Relaxed point defects in TiScNiSi2 (C2/m)

Each is one defect in a periodic cell, named by the atoms that it adds and removes. Nearby atoms may have rearranged, and its site needn't be the most stable one. Unless it was free, the lattice is the bulk crystal's, which may come from another functional.

One Sc vacancy (Ni12Sc11Si24Ti12, net moment 1.7 μB), relaxed in r2SCAN:
59
Lattice="-0.5798 -5.6693 -8.0893 -0.5798 5.6693 -8.0893 8.6106 0 -16.08" pbc="T T T"
Ti 6.045 0 -29.586
Ni 7.481 0 -27.224
Ti 4.579 0 -26.837
Sc 6.65 -1.918 -25.018
Sc 6.65 1.918 -25.018
Sc 4.527 0 -23.368
Si 7.409 -3.819 -23.115
Si 7.309 0 -23.144
Si 7.409 3.819 -23.115
Ti 6.589 -1.907 -21.544
Ti 6.589 1.907 -21.544
Ni 3.736 -1.9 -21.263
Ni 3.736 1.9 -21.263
Si 4.83 -3.777 -20.673
Si 4.798 0 -20.683
Si 4.83 3.777 -20.673
Si 6.919 -3.773 -19.584
Si 6.915 0 -19.623
Si 6.919 3.773 -19.584
Ni 8.028 -1.885 -19.079
Ni 3.132 0 -19.057
Ni 8.028 1.885 -19.079
Ti 5.155 -1.883 -18.763
Ti 0.291 0 -18.844
Ti 5.155 1.883 -18.763
Si 4.412 -3.767 -17.153
Si 4.412 3.767 -17.153
Si 4.454 0 -17.133
Sc 2.32 -1.853 -16.982
Sc 2.32 1.853 -16.982
Sc 7.261 0 -16.946
Sc 5.147 -1.898 -15.253
Sc 5.147 1.898 -15.253
Si 3.003 -3.771 -15.119
Si 3.104 0 -15.052
Si 3.003 3.771 -15.119
Ti 2.304 -1.896 -13.481
Ti 2.304 1.896 -13.481
Ni -0.576 -1.914 -13.129
Ni 4.334 0 -13.107
Ni -0.576 1.914 -13.129
Si 0.51 0 -12.841
Si 0.54 -3.792 -12.651
Si 0.54 3.792 -12.651
Si 2.649 -3.784 -11.578
Si 2.579 0 -11.597
Si 2.649 3.784 -11.578
Ni 3.705 -1.879 -11.028
Ni 3.705 1.879 -11.028
Ti 0.855 -1.899 -10.73
Ti 0.855 1.899 -10.73
Si 0.114 -3.813 -9.116
Si 0.11 0 -9.148
Si 0.114 3.813 -9.116
Sc 2.912 0 -8.917
Sc 0.797 -1.857 -7.227
Sc 0.797 1.857 -7.227
Ti 2.885 0 -5.415
Ni 0.002 0 -5.104

One Ti vacancy (Ni12Sc12Si24Ti11, net moment 2 μB), relaxed in r2SCAN:
59
Lattice="-0.5798 -5.6693 -8.0893 -0.5798 5.6693 -8.0893 8.6106 0 -16.08" pbc="T T T"
Ni 7.42 0 -27.135
Ti 4.605 0 -26.904
Sc 6.643 -1.916 -25.037
Sc 6.643 1.916 -25.037
Sc 4.522 0 -23.364
Si 7.318 0 -23.158
Si 7.312 -3.834 -23.072
Si 7.312 3.834 -23.072
Ti 6.583 -1.872 -21.546
Ti 6.583 1.872 -21.546
Ni 3.726 -1.894 -21.257
Ni 3.726 1.894 -21.257
Si 4.836 -3.778 -20.701
Si 4.799 0 -20.692
Si 4.836 3.778 -20.701
Si 6.946 -3.791 -19.649
Si 6.909 0 -19.628
Si 6.946 3.791 -19.649
Ni 8.02 -1.892 -19.08
Ni 3.14 0 -19.07
Ni 8.02 1.892 -19.08
Ti 5.148 -1.883 -18.783
Ti 0.303 0 -18.808
Ti 5.148 1.883 -18.783
Si 4.432 -3.788 -17.178
Si 4.432 3.788 -17.178
Si 4.446 0 -17.131
Sc 2.334 -1.887 -16.992
Sc 7.242 0 -16.981
Sc 2.334 1.887 -16.992
Sc 5.106 -1.907 -15.264
Sc 0.204 0 -15.28
Sc 5.106 1.907 -15.264
Si 3.013 -3.782 -15.116
Si 3.05 0 -15.083
Si 3.013 3.782 -15.116
Ti 2.285 -1.893 -13.494
Ti 2.285 1.893 -13.494
Ni -0.552 -1.925 -13.183
Ni -0.552 1.925 -13.183
Ni 4.305 0 -13.094
Si 0.543 -3.797 -12.638
Si 0.504 0 -12.616
Si 0.543 3.797 -12.638
Si 2.647 -3.784 -11.574
Si 2.599 0 -11.562
Si 2.647 3.784 -11.574
Ni 3.716 -1.884 -11.04
Ni 3.716 1.884 -11.04
Ti 0.859 -1.893 -10.72
Ti 0.859 1.893 -10.72
Si 0.121 -3.776 -9.111
Si 0.106 0 -9.12
Si 0.121 3.776 -9.111
Sc 2.912 0 -8.906
Sc 0.793 -1.899 -7.218
Sc 0.793 1.899 -7.218
Ti 2.881 0 -5.404
Ni -0.001 0 -5.102

One Ni vacancy (Ni11Sc12Si24Ti12), relaxed in r2SCAN:
59
Lattice="-0.5798 -5.6693 -8.0893 -0.5798 5.6693 -8.0893 8.6106 0 -16.08" pbc="T T T"
Ti 4.609 0 -26.864
Sc 6.627 -1.902 -25.012
Sc 6.627 1.902 -25.012
Sc 4.539 0 -23.35
Si 7.338 -3.777 -23.152
Si 7.338 3.777 -23.152
Si 7.334 0 -23.146
Ti 6.609 -1.904 -21.525
Ti 6.609 1.904 -21.525
Ni 3.731 -1.893 -21.214
Ni 3.731 1.893 -21.214
Si 4.858 -3.775 -20.671
Si 4.836 0 -20.681
Si 4.858 3.775 -20.671
Si 7.009 -3.922 -19.6
Si 6.954 0 -19.608
Si 7.009 3.922 -19.6
Ni 8.002 -1.939 -19.059
Ni 3.133 0 -19.124
Ni 8.002 1.939 -19.059
Ti 5.166 -1.883 -18.767
Ti 0.267 0 -18.805
Ti 5.166 1.883 -18.767
Si 4.417 -3.775 -17.161
Si 4.418 0 -17.157
Si 4.417 3.775 -17.161
Sc 2.33 -1.893 -16.994
Sc 2.33 1.893 -16.994
Sc 7.218 0 -16.941
Sc 0.231 0 -15.303
Sc 5.12 -1.891 -15.25
Sc 5.12 1.891 -15.25
Si 3.029 -3.776 -15.091
Si 3.031 0 -15.091
Si 3.029 3.776 -15.091
Ti 2.271 -1.886 -13.5
Ti 7.168 0 -13.479
Ti 2.271 1.886 -13.5
Ni -0.565 -1.903 -13.215
Ni -0.565 1.903 -13.215
Ni 4.323 0 -13.121
Si 0.507 -3.785 -12.643
Si 0.409 0 -12.595
Si 0.507 3.785 -12.643
Si 2.609 -3.771 -11.568
Si 2.579 0 -11.599
Si 2.609 3.771 -11.568
Ni 3.715 -1.878 -11.047
Ni 3.715 1.878 -11.047
Ti 0.811 -1.861 -10.724
Ti 0.811 1.861 -10.724
Si 0.122 -3.779 -9.116
Si 0.149 0 -9.082
Si 0.122 3.779 -9.116
Sc 2.925 0 -8.92
Sc 0.817 -1.88 -7.227
Sc 0.817 1.88 -7.227
Ti 2.87 0 -5.389
Ni 0.01 0 -5.106

One Si vacancy (Ni12Sc12Si23Ti12, net moment 0.7 μB), relaxed in r2SCAN:
59
Lattice="-0.5798 -5.6693 -8.0893 -0.5798 5.6693 -8.0893 8.6106 0 -16.08" pbc="T T T"
Ni 7.52 0 -27.279
Ti 4.594 0 -26.872
Sc 6.653 -1.912 -25.032
Sc 6.653 1.912 -25.032
Sc 4.55 0 -23.368
Si 7.328 0 -23.158
Si 7.342 -3.789 -23.111
Si 7.342 3.789 -23.111
Ti 6.596 -1.88 -21.524
Ti 6.596 1.88 -21.524
Ni 3.744 -1.888 -21.265
Ni 3.744 1.888 -21.265
Si 4.831 -3.772 -20.683
Si 4.812 0 -20.678
Si 4.831 3.772 -20.683
Si 6.956 -3.78 -19.607
Si 6.914 0 -19.599
Si 6.956 3.78 -19.607
Ni 8.032 -1.871 -19.057
Ni 3.131 0 -19.062
Ni 8.032 1.871 -19.057
Ti 5.15 -1.881 -18.768
Ti 0.282 0 -18.808
Ti 5.15 1.881 -18.768
Si 4.421 -3.791 -17.188
Si 4.421 3.791 -17.188
Si 4.429 0 -17.132
Sc 2.328 -1.882 -16.97
Sc 2.328 1.882 -16.97
Sc 7.217 0 -16.917
Sc 5.115 -1.908 -15.268
Sc 5.115 1.908 -15.268
Si 3.032 -3.82 -15.152
Si 3.032 3.82 -15.152
Sc 0.243 0 -14.978
Si 3.055 0 -15.03
Ti 2.345 -1.998 -13.519
Ti 2.345 1.998 -13.519
Ti 7.17 0 -13.42
Ni -0.534 -1.847 -13.142
Ni 4.294 0 -13.068
Ni -0.534 1.847 -13.142
Si 0.528 -3.779 -12.65
Si 0.528 3.779 -12.65
Si 2.367 0 -11.756
Si 2.651 -3.784 -11.563
Si 2.651 3.784 -11.563
Ni 3.678 -1.822 -11.071
Ni 3.678 1.822 -11.071
Ti 0.8 -1.921 -10.76
Ti 0.8 1.921 -10.76
Si 0.109 0 -9.173
Si 0.13 -3.818 -9.073
Si 0.13 3.818 -9.073
Sc 2.902 0 -9.046
Sc 0.815 -1.884 -7.232
Sc 0.815 1.884 -7.232
Ti 2.866 0 -5.399
Ni 0.002 0 -5.106
